Relaxed surfaces of Ca2Ru2O7 (Fd-3m)

Miller indices refer to the conventional cell with roughly a = 10.2 Å. A slab's termination, or an adsorbate's site, needn't be the most stable one. Unless it was free, the lattice is the bulk crystal's, which may come from another functional.

A (111) slab (16 Ca, 56 O and 16 Ru atoms), relaxed in r2SCAN with the first 36 atoms held:
88
Lattice="7.208 0 0 0 12.4912 0 0 0 25.3778" pbc="T T F"
Ca 1.802 1.028 10.921
Ca 5.406 1.072 10.858
Ru 3.601 4.173 10.89
Ca 7.17 4.173 10.89
Ca 1.802 7.317 10.858
Ca 5.406 7.273 10.921
Ca 3.566 10.418 10.89
Ru 7.205 10.418 10.89
O 0 2.091 11.626
O 3.604 8.337 11.626
O 5.039 5.002 11.925
O 1.435 11.248 11.925
O 3.604 2.566 11.961
O 2.237 4.963 11.981
O 0 8.811 11.961
O 5.841 11.208 11.981
O 2.169 0.84 13.397
O 0 4.649 13.432
O 5.773 7.085 13.397
O 3.604 10.894 13.432
O 4.971 0.8 13.453
O 1.367 7.046 13.453
Ca 0.038 2.093 13.833
Ru 3.607 2.093 13.833
Ru 1.802 5.218 13.83
Ru 5.406 5.214 13.836
Ru 0.003 8.338 13.833
Ca 3.642 8.338 13.833
Ru 1.802 11.459 13.836
Ru 5.406 11.463 13.83
O 4.971 3.385 14.214
O 3.604 5.783 14.234
O 1.367 9.631 14.214
O 0 12.028 14.234
O 2.169 3.346 14.269
O 5.773 9.592 14.269
O 3.594 2.535 7.548
O 2.181 4.972 7.516
O 4.994 4.967 7.53
O 7.198 8.781 7.548
O 1.39 11.213 7.53
O 5.785 11.218 7.516
Ca 0.011 6.243 7.898
Ca 3.615 12.489 7.898
O 5.775 1.248 7.996
O 1.39 1.27 8.01
Ru 1.842 3.142 8.009
Ru 5.356 3.144 7.97
O 7.204 3.684 8.027
Ru 3.602 6.18 7.993
O 2.171 7.494 7.997
O 4.994 7.515 8.009
Ru 1.752 9.39 7.97
Ru 5.446 9.387 8.009
O 3.6 9.929 8.027
Ru 7.206 12.425 7.993
O 5.059 3.323 9.819
O 3.583 5.869 9.845
O 1.455 9.568 9.819
O 7.187 12.115 9.845
O 2.126 3.337 9.852
O 5.73 9.583 9.852
O 3.608 0.007 10
O 0.004 6.253 10
O 3.589 1.633 15.681
O 1.403 5.41 15.703
O 5.812 5.466 15.66
O 7.193 7.879 15.681
O 2.208 11.711 15.66
O 5.007 11.655 15.703
O 7.181 2.095 16.061
O 3.577 8.34 16.061
Ca 1.801 3.146 16.701
Ca 5.416 3.231 16.695
Ca 3.656 6.235 16.691
Ca 5.405 9.391 16.701
Ca 1.812 9.476 16.695
Ca 0.052 12.481 16.691
Ru 3.688 0.074 16.966
Ru 0.084 6.319 16.966
O 3.574 4.172 17.457
O 7.178 10.417 17.457
O 2.225 0.752 17.702
O 5.025 0.84 17.749
O 7.188 4.717 17.728
O 5.829 6.997 17.702
O 1.421 7.086 17.749
O 3.584 10.962 17.728

A (110) slab (16 Ca, 56 O and 16 Ru atoms), relaxed in r2SCAN:
88
Lattice="7.208 0 0 0 10.2017 0 0 0 30.3064" pbc="T T F"
O 2.548 9.671 6.889
O 5.196 9.108 7.636
Ca 0.054 0.166 8.037
Ru 3.765 10.124 8.023
O 4.984 1.396 8.219
O 2.236 1.282 8.478
O 7.182 2.033 9.499
O 0.135 8.997 9.624
Ca 5.482 7.612 9.7
O 3.563 9.4 9.699
Ru 5.332 2.461 9.835
O 0.033 5.859 9.784
O 3.683 6.446 9.784
Ru 1.831 2.422 9.864
O 3.582 3.109 9.947
Ca 1.826 7.515 9.923
O 5.808 3.827 11.05
O 5.11 1.107 11.081
O 1.411 3.839 11.131
O 2.094 1.216 11.245
Ru 7.188 5.127 11.447
Ca 3.586 5.074 11.489
Ca 0.032 10.043 11.64
Ru 3.606 10.148 11.602
O 2.194 8.856 11.936
O 5.042 8.882 11.924
O 1.454 6.327 11.955
O 5.829 6.367 11.969
O 3.624 0.666 13.326
O 7.205 1.237 13.333
O 3.606 3.799 13.324
Ru 5.384 7.607 13.337
Ca 5.412 2.537 13.438
Ca 1.769 2.574 13.353
O 7.186 4.383 13.353
O 3.608 6.929 13.367
Ru 1.795 7.603 13.387
O 0.006 8.308 13.363
O 2.235 8.884 14.734
O 1.383 6.333 14.768
O 5.779 6.336 14.798
O 5.053 8.89 14.771
Ca 3.637 5.072 15.141
Ru 7.201 5.051 15.115
Ru 3.611 10.152 15.191
Ca 7.175 10.173 15.166
O 2.221 1.232 15.539
O 5.033 1.235 15.508
O 5.759 3.789 15.535
O 1.369 3.783 15.573
O 7.204 1.828 16.939
Ru 1.809 2.502 16.92
O 3.598 3.207 16.944
Ca 5.4 7.638 16.868
Ru 5.428 2.506 16.97
O 7.188 5.767 16.98
O 3.607 6.338 16.974
Ca 1.835 7.674 16.953
O 7.206 8.9 16.983
O 3.626 9.484 16.954
O 4.983 1.266 18.337
O 2.15 1.226 18.352
O 1.41 3.755 18.371
O 5.77 3.781 18.383
Ca 3.572 4.943 18.666
Ru 7.206 5.047 18.705
Ca 0.018 10.175 18.817
Ru 3.624 0.026 18.86
O 1.51 6.317 19.061
O 5.702 6.208 19.225
O 2.193 8.94 19.176
O 5.004 8.928 19.257
Ca 1.778 2.414 20.384
Ru 1.773 7.523 20.443
O 0.022 8.209 20.36
O 3.571 0.758 20.523
O 7.129 1.345 20.522
Ru 5.48 7.561 20.471
Ca 5.33 2.511 20.607
O 0.041 4.299 20.608
O 3.469 3.897 20.682
O 3.63 7.134 20.808
O 1.368 6.382 21.829
O 5.828 6.497 22.087
Ru 7.047 5.024 22.283
Ca 3.55 5.267 22.269
O 5.616 4.007 22.67
O 1.056 4.57 23.417

A (111) slab (16 Ca, 56 O and 16 Ru atoms, net moment 0.4 μB), relaxed in r2SCAN with the first 34 atoms held:
88
Lattice="7.208 0 0 0 12.4912 0 0 0 26.7937" pbc="T T F"
Ru 0.003 0.007 11.545
Ca 3.642 0.007 11.545
Ru 1.802 3.127 11.548
Ru 5.406 3.131 11.542
Ca 0.038 6.252 11.545
Ru 3.607 6.252 11.545
Ru 1.802 9.377 11.542
Ru 5.406 9.373 11.548
O 1.367 1.299 11.925
O 0 3.696 11.945
O 4.971 7.545 11.925
O 3.604 9.942 11.945
O 5.773 1.26 11.981
O 2.169 7.505 11.981
O 2.237 3.382 13.397
O 3.604 5.779 13.417
O 5.841 9.628 13.397
O 0 12.025 13.417
O 5.039 3.343 13.453
O 1.435 9.588 13.453
O 3.604 0.008 13.752
O 0 6.254 13.752
Ca 1.802 1.028 14.519
Ca 5.406 1.072 14.457
Ru 3.601 4.173 14.488
Ca 7.17 4.173 14.488
Ca 1.802 7.317 14.457
Ca 5.406 7.273 14.519
Ca 3.566 10.418 14.488
Ru 7.205 10.418 14.488
O 0 2.091 15.224
O 3.604 8.337 15.224
O 5.039 5.002 15.524
O 1.435 11.248 15.524
O 6.294 2.454 7.377
O 2.176 7.585 7.579
O 3.563 9.933 7.612
O 1.533 1.204 7.704
O 4.959 7.518 7.714
O 3.586 4.194 7.935
O 0.016 10.409 7.898
Ru 3.57 8.335 8.413
Ru 0.178 1.952 8.597
Ca 3.621 2.172 8.649
Ca 0.013 8.323 8.644
Ca 1.871 11.401 8.581
Ca 5.294 5.242 8.736
Ca 1.935 5.362 8.684
Ca 5.388 11.241 8.704
O 3.705 0.034 9.264
O 7.196 6.185 9.274
O 7.125 0.387 9.566
O 1.401 3.001 9.561
O 5.861 2.857 9.742
O 3.568 6.705 9.708
O 2.233 9.103 9.703
O 5.059 9.171 9.687
O 3.585 2.549 11.118
O 2.154 4.982 11.121
O 0.008 8.805 11.133
O 1.393 11.235 11.121
O 5.782 11.266 11.117
O 4.98 4.965 11.15
O 3.542 2.465 15.515
O 2.125 4.999 15.509
O 0.05 8.752 15.502
O 5.75 11.298 15.505
O 0.017 4.609 17.068
O 5.756 7.104 17.061
O 4.976 0.836 17.315
O 2.151 0.857 17.308
Ru 1.858 5.2 17.329
O 1.372 7.043 17.301
Ru 7.181 8.385 17.336
O 3.581 10.91 17.316
Ca 0.013 2.153 17.375
Ru 3.614 2.162 17.357
Ca 3.631 8.271 17.371
Ru 1.729 11.434 17.378
Ru 5.428 11.434 17.351
Ru 5.442 5.214 17.598
O 5.752 9.584 17.709
O 4.986 3.363 17.838
O 3.578 5.787 17.833
O 1.348 9.614 17.82
O 7.179 12.036 17.801
O 2.186 3.375 17.853
O 5.958 5.572 19.234

A (211) slab (24 Ca, 84 O and 24 Ru atoms, net moment 0.7 μB), relaxed in r2SCAN with the first 46 atoms held:
132
Lattice="7.208 0 0 0 17.6606 0 0 0 27.5112" pbc="T T F"
O 3.604 5.49 11.674
O 3.604 9.905 11.674
O 1.367 4.038 11.989
O 5.773 3.983 12.028
O 1.435 17.228 12.028
O 5.841 17.284 11.989
Ru 1.802 5.888 12.242
Ru 5.406 5.894 12.238
Ca 1.802 14.752 12.218
Ca 5.406 14.69 12.263
O 4.971 7.743 12.492
O 2.169 7.799 12.452
O 2.237 12.158 12.492
O 5.039 12.214 12.452
O 0 1.877 12.807
O 0 6.292 12.807
Ca 3.566 0.005 13.281
Ru 7.205 0.005 13.281
O 3.604 2.212 13.281
Ca 0.038 8.835 13.281
Ru 3.607 8.835 13.281
O 3.604 15.458 13.281
O 0 11.378 13.756
O 0 15.793 13.756
O 2.237 5.512 14.071
O 5.039 5.456 14.11
O 2.169 9.871 14.11
O 4.971 9.927 14.071
Ca 1.802 2.918 14.344
Ca 5.406 2.98 14.3
Ru 1.802 11.782 14.32
Ru 5.406 11.776 14.324
O 1.435 0.442 14.534
O 5.773 13.687 14.534
O 5.841 0.386 14.574
O 1.367 13.631 14.574
O 3.604 7.765 14.889
O 3.604 12.18 14.889
O 0 3.685 15.363
Ru 3.601 5.893 15.363
Ca 7.17 5.893 15.363
O 0 8.101 15.363
Ru 0.003 14.723 15.363
Ca 3.642 14.723 15.363
O 3.604 4.021 15.837
O 3.604 17.267 15.837
O 5.962 11.115 6.938
O 1.234 11.073 6.985
O 1.331 5.324 7.899
O 5.854 5.313 7.863
O 3.593 11.716 7.857
Ru 5.378 12.013 8.223
O 2.091 13.857 8.182
O 5.105 13.851 8.186
Ru 1.813 12.013 8.252
O 2.207 0.597 8.373
O 5.044 0.611 8.391
Ca 1.747 2.951 8.399
Ca 5.437 2.952 8.4
O 7.204 7.659 8.758
O 7.194 12.498 8.808
Ru 7.175 5.913 8.925
O 3.589 3.64 9.072
Ca 3.567 5.898 9.15
O 3.599 8.067 9.198
Ru 3.592 14.704 9.172
Ca 7.205 14.867 9.196
O 7.192 3.934 9.576
O 0.007 17.305 9.636
O 2.17 15.798 9.829
O 5.004 15.823 9.795
O 2.045 11.3 9.946
O 5.139 11.281 9.92
Ru 1.826 0.076 10.051
Ru 5.381 0.052 10.061
Ca 1.787 8.704 10.2
Ca 5.403 8.713 10.188
O 1.422 1.934 10.443
O 5.75 1.957 10.449
O 1.459 6.248 10.397
O 5.78 6.218 10.399
O 3.61 13.652 10.69
O 3.608 0.41 10.764
Ru 7.204 2.957 11.247
O 7.188 9.543 11.186
Ru 3.615 11.722 11.223
Ca 7.194 11.789 11.229
O 0.001 14.04 11.174
Ca 3.621 2.946 11.258
Ca 1.845 8.918 16.22
Ca 5.361 8.926 16.202
O 1.437 11.309 16.157
O 5.785 11.359 16.153
O 5.774 15.747 16.212
O 1.398 15.765 16.182
Ru 5.414 0 16.348
Ru 1.791 17.651 16.347
O 2.184 1.827 16.695
O 5.005 1.831 16.701
O 2.21 6.454 16.685
O 5.075 6.456 16.67
O 0.002 0.392 17.005
O 7.188 13.668 16.998
Ca 3.582 11.771 17.347
Ru 3.603 2.963 17.445
Ca 7.201 2.876 17.472
Ru 7.18 11.827 17.546
O 3.598 13.985 17.531
O 3.62 9.465 17.629
O 7.163 9.788 17.862
O 2.127 3.934 18.137
O 7.204 5.449 18.092
O 5.042 3.976 18.211
O 2.196 17.138 18.323
O 5.037 17.145 18.346
Ru 1.845 5.75 18.398
Ru 5.326 5.78 18.408
Ca 1.66 14.531 18.385
Ca 5.531 14.548 18.398
O 1.41 12.115 18.62
O 5.782 12.122 18.664
O 3.569 6.138 19.091
Ru 7.156 8.504 19.089
O 3.598 1.955 19.165
Ru 3.608 0.188 19.261
O 1.463 7.592 19.374
Ca 3.572 8.462 19.437
Ca 0.018 17.468 19.358
O 5.678 7.566 19.484
O 0.002 15.399 19.516
O 7.163 1.918 19.588
O 3.56 17.237 20.845

A (311) slab (32 Ca, 112 O and 32 Ru atoms, net moment 1.7 μB), relaxed in r2SCAN with the first 64 atoms held:
176
Lattice="12.4912 0 0 -4.1725 13.8049 0 0 0 27.3515" pbc="T T F"
Ca 7.289 2.174 11.529
Ca 6.268 5.672 11.545
Ca 5.202 9.077 11.529
Ca 4.181 12.574 11.545
Ru 1.043 2.192 11.558
Ca -0.022 5.619 11.578
Ru -1.043 9.095 11.558
Ca -2.108 12.521 11.578
O 4.733 1.852 11.77
O 3.913 4.487 11.76
O 2.647 8.755 11.77
O 1.827 11.39 11.76
O 10.198 4.954 12.415
O 8.112 11.856 12.415
O 0.57 0.597 12.539
O -1.516 7.5 12.539
O -0.21 3.315 12.558
O -2.296 10.218 12.558
O 7.29 0.311 12.714
O 5.204 7.214 12.714
O 2.296 2.571 13.013
O 0.21 9.474 13.013
Ru 4.168 3.137 13.097
Ru 10.41 3.133 13.1
Ca 3.123 6.606 13.131
Ru 9.368 6.588 13.101
Ru 2.082 10.04 13.097
Ru 8.323 10.035 13.1
Ca 1.037 13.509 13.131
Ru 7.282 13.49 13.101
O 5.996 3.687 13.271
O 3.91 10.589 13.271
O 1.041 5.959 13.482
O -1.045 12.861 13.482
O 10.664 1.328 13.694
O 8.581 3.038 13.668
O 7.762 5.673 13.657
O 8.578 8.231 13.694
O 6.495 9.94 13.668
O 5.675 12.575 13.657
O 4.379 1.699 14.407
O 3.599 4.418 14.426
O 2.293 8.602 14.407
O 1.513 11.32 14.426
Ca 2.108 0.651 14.619
Ca 1.043 4.056 14.602
Ru 7.289 4.074 14.632
Ca 0.022 7.554 14.619
Ca -1.043 10.958 14.602
Ru 5.202 10.977 14.632
Ca 8.31 0.598 14.651
Ca 6.224 7.5 14.651
O 10.979 3.734 14.844
O 10.159 6.369 14.834
O 8.892 10.637 14.844
O 8.073 13.272 14.834
O 3.953 6.836 15.489
O 1.866 13.738 15.489
O 6.816 2.479 15.613
O 6.036 5.197 15.631
O 4.73 9.381 15.613
O 3.949 12.1 15.631
O 1.045 2.193 15.788
O -1.041 9.096 15.788
O 5.363 7.126 6.908
O 7.054 1.501 7.301
O 4.328 12.923 7.568
Ru 7.444 0.253 8.427
O 3.466 0.624 8.383
O 2.173 4.801 8.368
O 1.305 7.556 8.354
O 0.021 11.714 8.384
Ca 6.052 3.432 8.617
Ru 5.174 7.197 8.57
Ca 3.871 10.777 8.593
O 10.295 2.687 8.684
Ca 0.079 3.772 8.741
O 8.174 9.58 8.694
Ca -2.059 10.653 8.735
O 11.146 0.015 8.767
Ca 1.129 0.366 8.759
O 9.012 6.898 8.761
Ca -1.012 7.262 8.753
O 3.921 8.414 9.23
O 4.811 5.502 9.295
O 1.853 9.99 9.343
O 2.542 12.544 9.344
O 3.955 3.053 9.376
O 6.013 1.347 9.565
O -1.006 5.347 9.558
O -3.099 12.248 9.559
O 8.567 0.702 9.847
Ru 10.493 1.314 9.853
Ru 3.078 4.683 9.918
O 6.449 7.557 9.908
Ru 2.011 8.129 9.911
Ru 8.377 8.203 9.873
Ru 0.927 11.613 9.939
Ru 4.147 1.175 9.956
O -0.116 1.868 10.025
O -2.227 8.754 10.041
Ca 9.371 4.742 10.117
Ca 7.274 11.657 10.113
O 7.275 4.048 10.248
O 5.156 10.974 10.269
O 2.286 1.108 10.618
O 1.451 3.825 10.619
O 2.47 6.386 10.604
O 0.208 7.98 10.624
O -0.641 10.689 10.603
O 0.204 13.228 10.724
O 9.912 2.547 11.357
O 8.565 6.722 11.375
O 7.806 9.455 11.361
O 6.474 13.632 11.366
Ca 9.323 8.491 16.041
Ru 5.184 1.57 16.125
Ca 11.44 1.578 16.149
O 8.564 4.466 16.076
Ru 4.136 5.004 16.124
Ru 10.428 5.043 16.139
Ru 3.111 8.469 16.129
O 6.464 11.348 16.07
Ru 2.06 11.901 16.121
Ru 8.34 11.933 16.136
O -0.238 5.532 16.394
O -2.355 12.494 16.431
O 9.344 0.933 16.644
O 7.262 7.847 16.622
O 0.248 11.781 16.709
O 3.652 0.659 16.795
O 4.411 3.205 16.847
O 2.35 4.89 16.797
O 1.544 7.609 16.806
O 2.341 10.132 16.859
Ca 8.314 2.646 17.547
O 10.573 3.533 17.54
Ca 7.329 5.848 17.522
O 9.735 6.418 17.454
Ca 6.209 9.533 17.533
O 8.493 10.426 17.494
Ca 5.233 12.734 17.536
O 7.615 13.174 17.508
Ca 2.12 2.564 17.728
Ca 0.135 9.493 17.66
Ru 1.021 6 17.762
Ru -0.992 12.856 17.789
O 6.121 1.45 17.989
O 4.83 5.617 17.983
O 4.017 8.35 17.986
O 2.767 12.52 17.973
O -0.157 1.772 18.565
O -0.219 7.211 18.615
O -1.381 11.215 18.737
O 2.032 0.171 18.837
O 7.309 4.106 18.828
O 0.672 4.328 18.786
O 5.234 10.977 18.849
Ru 3.924 6.833 19.019
Ru -3.926 13.78 18.976
Ca 5.338 3.493 19.077
Ru -0.973 3.617 19.147
Ru -1.969 6.97 19.055
Ca 3.254 10.395 19.101
Ru -3.079 10.661 19.096
Ru 1.941 13.764 19.055
O -2.594 8.762 19.161
O 2.244 6.361 19.312
O 0.285 13.149 19.252
O 3.399 2.864 19.634
O 1.295 9.785 19.631
O 10.749 5.282 19.683
O 8.568 12.133 19.88
O 4.818 7.115 20.437
O 6.933 0.152 20.52
O 11.057 2.857 20.588

A (311) slab (32 Ca, 112 O and 32 Ru atoms, net moment 1 μB), relaxed in r2SCAN with the first 64 atoms held:
176
Lattice="12.4912 0 0 -4.1725 13.8049 0 0 0 27.3515" pbc="T T F"
Ca 7.289 2.174 11.529
Ca 6.268 5.672 11.545
Ca 5.202 9.077 11.529
Ca 4.181 12.574 11.545
Ru 1.043 2.192 11.558
Ca -0.022 5.619 11.578
Ru -1.043 9.095 11.558
Ca -2.108 12.521 11.578
O 4.733 1.852 11.77
O 3.913 4.487 11.76
O 2.647 8.755 11.77
O 1.827 11.39 11.76
O 10.198 4.954 12.415
O 8.112 11.856 12.415
O 0.57 0.597 12.539
O -1.516 7.5 12.539
O -0.21 3.315 12.558
O -2.296 10.218 12.558
O 7.29 0.311 12.714
O 5.204 7.214 12.714
O 2.296 2.571 13.013
O 0.21 9.474 13.013
Ru 4.168 3.137 13.097
Ru 10.41 3.133 13.1
Ca 3.123 6.606 13.131
Ru 9.368 6.588 13.101
Ru 2.082 10.04 13.097
Ru 8.323 10.035 13.1
Ca 1.037 13.509 13.131
Ru 7.282 13.49 13.101
O 5.996 3.687 13.271
O 3.91 10.589 13.271
O 1.041 5.959 13.482
O -1.045 12.861 13.482
O 10.664 1.328 13.694
O 8.581 3.038 13.668
O 7.762 5.673 13.657
O 8.578 8.231 13.694
O 6.495 9.94 13.668
O 5.675 12.575 13.657
O 4.379 1.699 14.407
O 3.599 4.418 14.426
O 2.293 8.602 14.407
O 1.513 11.32 14.426
Ca 2.108 0.651 14.619
Ca 1.043 4.056 14.602
Ru 7.289 4.074 14.632
Ca 0.022 7.554 14.619
Ca -1.043 10.958 14.602
Ru 5.202 10.977 14.632
Ca 8.31 0.598 14.651
Ca 6.224 7.5 14.651
O 10.979 3.734 14.844
O 10.159 6.369 14.834
O 8.892 10.637 14.844
O 8.073 13.272 14.834
O 3.953 6.836 15.489
O 1.866 13.738 15.489
O 6.816 2.479 15.613
O 6.036 5.197 15.631
O 4.73 9.381 15.613
O 3.949 12.1 15.631
O 1.045 2.193 15.788
O -1.041 9.096 15.788
O 5.301 7.316 6.904
O 7.05 1.489 7.3
O 4.333 12.915 7.567
Ru 7.448 0.242 8.426
O 3.469 0.618 8.384
O 2.167 4.789 8.36
O 1.317 7.553 8.358
O 0.025 11.708 8.382
Ca 6.047 3.417 8.613
Ru 5.191 7.192 8.57
Ca 3.886 10.759 8.595
O 10.287 2.684 8.69
Ca 0.077 3.775 8.739
O 8.183 9.587 8.694
Ca -2.061 10.651 8.74
O 11.142 0.016 8.764
Ca 1.143 0.37 8.757
O 8.987 6.899 8.757
Ca -1.001 7.266 8.756
O 4.819 5.493 9.249
O 3.929 8.398 9.282
O 2.547 12.536 9.341
O 3.949 3.047 9.362
O 1.866 9.99 9.355
O 6.013 1.338 9.567
O -1.013 5.348 9.555
O -3.099 12.253 9.557
O 8.568 0.7 9.843
Ru 10.494 1.31 9.851
Ru 3.067 4.675 9.916
O 6.441 7.644 9.89
Ru 2.029 8.126 9.912
Ru 8.364 8.206 9.868
Ru 0.928 11.607 9.937
Ru 4.15 1.173 9.957
O -0.114 1.867 10.02
O -2.231 8.744 10.04
Ca 9.365 4.747 10.123
Ca 7.277 11.657 10.12
O 7.268 4.052 10.245
O 5.162 10.979 10.27
O 2.29 1.113 10.62
O 1.448 3.83 10.62
O 2.468 6.382 10.605
O 0.207 7.984 10.62
O -0.643 10.69 10.601
O 0.207 13.22 10.722
O 9.909 2.546 11.35
O 8.554 6.725 11.37
O 7.809 9.459 11.358
O 6.473 13.64 11.36
Ca 9.324 8.491 16.036
Ru 5.182 1.568 16.128
O 8.561 4.464 16.076
Ru 4.132 5.001 16.128
Ru 10.425 5.042 16.146
Ru 3.106 8.469 16.128
O 6.461 11.349 16.067
Ru 2.058 11.904 16.123
Ru 8.339 11.929 16.143
Ca 11.443 1.579 16.162
O -0.238 5.53 16.39
O -2.355 12.487 16.433
O 9.344 0.934 16.643
O 7.264 7.848 16.621
O 0.25 11.774 16.712
O 3.658 0.659 16.792
O 4.412 3.209 16.842
O 2.351 4.886 16.797
O 1.549 7.599 16.803
O 2.341 10.125 16.854
Ca 8.314 2.646 17.548
O 10.572 3.536 17.54
Ca 7.328 5.85 17.522
O 9.737 6.414 17.456
Ca 6.207 9.535 17.53
O 8.488 10.425 17.491
Ca 5.23 12.736 17.535
O 7.618 13.161 17.516
Ca 2.116 2.536 17.74
Ca 0.131 9.486 17.672
Ru 1.016 5.989 17.763
Ru -0.997 12.841 17.791
O 6.123 1.455 17.986
O 4.821 5.622 17.987
O 4.022 8.352 17.982
O 2.759 12.521 17.971
O -0.158 1.768 18.561
O -0.215 7.213 18.613
O 2.028 0.201 18.798
O 7.306 4.108 18.827
O 0.675 4.318 18.784
O 5.235 10.977 18.847
O -1.383 11.221 18.753
Ru 3.911 6.843 19.02
Ru -3.928 13.762 18.987
Ca 5.333 3.504 19.078
Ru -0.969 3.6 19.148
Ru -1.966 6.958 19.058
Ca 3.252 10.411 19.102
Ru -3.085 10.64 19.092
Ru 1.928 13.771 19.053
O -2.572 8.759 19.173
O 2.242 6.342 19.313
O 0.283 13.128 19.252
O 3.434 2.775 19.633
O 1.348 9.653 19.625
O 10.76 5.274 19.685
O 8.624 12.131 19.917
O 4.81 7.095 20.441
O 6.932 0.13 20.516
O 11.045 2.84 20.583
